Relaxed surfaces of Ga3SiCN3 (Pm)

Miller indices refer to the conventional cell with roughly a = 5.2 Å, b = 3.2 Å, c = 5.5 Å, beta = 90.3°. A slab's termination, or an adsorbate's site, needn't be the most stable one. Unless it was free, the lattice is the bulk crystal's, which may come from another functional.

A (013) slab (7 C, 21 Ga, 21 N and 7 Si atoms), relaxed in r2SCAN with the first 24 atoms held:
56
Lattice="5.1413 0 0 -0.0319 10.8999 0 0 0 23.5785" pbc="T T F"
N 0.571 6.294 10.119
Ga 2.582 0.909 10.23
Si -0.002 2.725 10.23
N 3.353 2.725 10.23
Ga 2.544 6.339 10.195
N 3.153 8.16 10.204
Ga 5.109 8.177 10.233
C 0.591 0.955 10.31
N 0.571 3.572 11.694
N 3.353 0.002 11.804
Si 5.14 0.002 11.804
Ga 2.544 3.616 11.77
N 3.153 5.437 11.779
Ga 5.109 5.454 11.807
Ga 2.55 9.086 11.805
C 0.559 9.132 11.885
N 0.571 0.849 13.268
Ga 2.544 0.893 13.344
N 3.153 2.715 13.353
Ga 5.109 2.731 13.382
Ga 2.55 6.363 13.379
N 3.321 8.18 13.379
Si 5.108 8.18 13.379
C 0.559 6.409 13.459
N 0.621 0.887 6.977
N 3.22 2.75 7.004
N 3.407 8.122 7.14
Ga 2.429 1.095 7.189
Ga 5.038 2.591 7.247
C 0.642 6.344 7.16
Ga 2.517 6.469 7.242
Si 5.042 7.919 7.382
N 0.594 9.045 8.499
Ga 0.004 0.04 8.582
Ga 2.596 3.629 8.585
Si 0.02 5.416 8.627
N 3.373 5.44 8.645
Ga 2.565 9.098 8.575
N 3.161 10.897 8.586
C 0.616 3.681 8.746
N 0.552 9.029 14.86
N 3.136 10.885 14.943
Ga 5.113 0.007 15.014
Ga 2.567 3.643 15.001
C 0.59 3.716 15.044
Si -0.016 5.456 14.991
N 3.334 5.46 15
Ga 2.524 9.092 14.977
Si 5.033 2.521 16.259
Ga 2.41 6.498 16.32
Ga 4.936 7.997 16.306
Ga 2.456 1.072 16.393
N 0.576 6.304 16.421
N 3.384 2.698 16.451
C 0.6 0.949 16.611
N 3.13 8.182 16.567

A (010) slab (4 C, 12 Ga, 12 N and 4 Si atoms), relaxed in r2SCAN with the first 16 atoms held:
32
Lattice="5.1413 0 0 -0.0319 5.4566 0 0 0 24.9484" pbc="T T F"
Si -0.002 2.724 10.115
N 3.353 2.724 10.115
N 0.571 4.415 10.115
Ga 2.544 4.503 10.115
Ga 0 -0.001 11.688
Ga 2.582 1.815 11.688
C 0.591 1.908 11.688
N 3.153 5.423 11.688
Si -0.002 2.724 13.261
N 3.353 2.724 13.261
N 0.571 4.415 13.261
Ga 2.544 4.503 13.261
Ga 0 -0.001 14.833
Ga 2.582 1.815 14.833
C 0.591 1.908 14.833
N 3.153 5.423 14.833
N 3.391 2.757 6.985
N 0.609 4.41 6.952
Ga 2.466 4.386 7.061
Si 5.022 2.934 7.272
Ga 5.141 0.003 8.513
Ga 2.602 1.808 8.514
C 0.619 1.876 8.53
N 3.16 5.43 8.489
Si 0.009 2.738 16.446
N 3.367 2.726 16.403
N 0.584 4.418 16.406
Ga 2.553 4.49 16.495
Ga 5.044 0.151 17.836
Ga 2.505 1.657 17.843
C 0.645 1.903 17.921
N 3.195 5.405 18.009

A (010) slab (8 C, 24 Ga, 24 N and 8 Si atoms), relaxed in r2SCAN:
64
Lattice="5.1413 0 0 -0.0638 10.9132 0 0 0 26.521" pbc="T T F"
N 0.586 9.847 6.939
N 3.369 8.214 6.991
Ga 2.412 9.793 7.143
Si 4.991 8.388 7.297
Ga 0.016 0.133 8.41
Ga 2.579 7.147 8.448
N 3.213 0.003 8.456
N 3.175 5.376 8.535
C 0.603 7.311 8.533
C 0.611 1.939 8.579
Ga 2.469 1.767 8.718
Ga 4.988 5.504 8.739
Si 0.022 2.713 10.097
N 3.375 2.718 10.133
N 0.591 4.415 10.137
Ga 2.558 4.496 10.075
Si -0.03 8.198 10.139
N 3.332 8.178 10.078
N 0.548 9.868 10.064
Ga 2.52 9.949 10.096
Ga 0.016 0.016 11.643
Ga 2.584 1.826 11.718
C 0.595 1.924 11.72
Ga -0.03 5.442 11.73
N 3.156 5.405 11.703
Ga 2.565 7.256 11.657
C 0.571 7.351 11.672
N 3.131 10.885 11.652
Si -0.027 8.183 13.238
N 3.328 8.18 13.23
N 0.545 9.874 13.223
Ga 2.521 9.96 13.236
Si 0.004 2.726 13.283
N 3.36 2.724 13.291
N 0.577 4.417 13.298
Ga 2.553 4.504 13.285
C 0.602 1.894 14.849
Ga 2.552 7.283 14.803
C 0.563 7.381 14.801
Ga -0.062 10.899 14.791
N 3.124 10.861 14.818
Ga 2.597 1.799 14.864
N 3.163 5.429 14.869
Ga -0.016 5.473 14.879
Si 0.002 2.742 16.382
N 3.364 2.721 16.443
Ga 2.552 4.493 16.425
Si -0.01 8.17 16.424
N 3.343 8.174 16.388
N 0.559 9.872 16.384
Ga 2.526 9.953 16.446
N 0.58 4.412 16.457
Ga 5.02 0.047 17.782
Ga 2.437 7.224 17.803
C 0.579 7.396 17.942
C 0.635 1.854 17.989
N 3.143 10.833 17.986
Ga 2.611 1.69 18.073
N 3.181 5.46 18.065
Ga -0.016 5.59 18.111
Si 5.023 2.931 19.224
Ga 2.443 4.336 19.378
N 3.401 2.757 19.53
N 0.618 4.391 19.582
